Relaxed point defects in F2Ag2Sr2SSe (Pmma)

Each is one defect in a periodic cell, named by the atoms that it adds and removes. Nearby atoms may have rearranged, and its site needn't be the most stable one. Unless it was free, the lattice is the bulk crystal's, which may come from another functional.

O in place of one F atom (Ag16F15OS8Se8Sr16, charge -1), loosely relaxed in r2SCAN+rVV10:
64
Lattice="11.5777 0 0 0 -11.594 0 5.7889 -5.797 -9.1287" pbc="T T T"
F 8.765 -15.954 -9.119
F 5.788 -12.967 -9.128
F 8.69 -13.039 -9.104
F 11.578 -13.04 -9.128
F 8.687 -10.151 -9.125
F 5.789 -7.334 -9.127
F 14.468 -7.252 -9.107
Sr 15.978 -14.565 -7.82
Sr 7.169 -5.745 -7.817
Sr 10.141 -14.498 -7.725
Sr 7.233 -11.59 -7.732
Sr 13.037 -11.605 -7.743
Sr 10.124 -8.686 -7.735
Sr 15.915 -8.71 -7.724
Sr 13.016 -5.804 -7.729
Se 13.042 -14.495 -6.381
Se 7.239 -8.688 -6.372
Se 13.012 -8.712 -6.369
Se 7.264 -14.473 -6.348
S 4.345 -11.584 -6.349
S 10.136 -11.585 -6.346
S 4.305 -5.837 -6.312
S 10.14 -5.795 -6.343
Ag 2.914 -13.022 -4.596
Ag 5.796 -13.01 -4.566
Ag 8.693 -13.009 -4.557
Ag 11.586 -13.015 -4.565
Ag 2.892 -10.172 -4.554
Ag 5.782 -10.17 -4.571
Ag 8.673 -10.176 -4.554
Ag 8.685 -7.212 -4.596
Ag 11.587 -7.207 -4.553
Ag 5.779 -4.384 -4.609
Ag 8.68 -4.379 -4.553
Ag 11.57 -4.367 -4.573
Ag 14.464 -4.377 -4.554
Ag 11.57 -10.176 -4.54
Ag 2.886 -7.23 -4.546
Ag 5.796 -7.222 -4.545
S 7.227 -11.592 -2.785
S 13.06 -11.628 -2.814
Se 10.105 -8.67 -2.785
S 7.229 -5.788 -2.785
S 13.024 -5.784 -2.779
Se 4.357 -2.914 -2.762
Se 10.127 -2.887 -2.755
Se 4.334 -8.698 -2.747
Sr 4.35 -11.599 -1.396
Sr 7.228 -8.697 -1.405
Sr 4.332 -5.809 -1.386
Sr 10.135 -5.791 -1.399
Sr 1.45 -2.909 -1.404
Sr 7.246 -2.889 -1.394
Sr 10.2 -11.542 -1.31
Sr 1.389 -8.767 -1.309
O 0 -10.155 0
F 8.601 -10.156 -0.008
F 5.791 -10.15 -0.002
F 8.678 -7.239 -0.027
F 0.001 -4.352 -0.001
F 5.79 -4.352 -0.001
F 8.681 -4.354 -0.003
F 2.9 -1.455 -0.022
F 5.79 -1.453 0
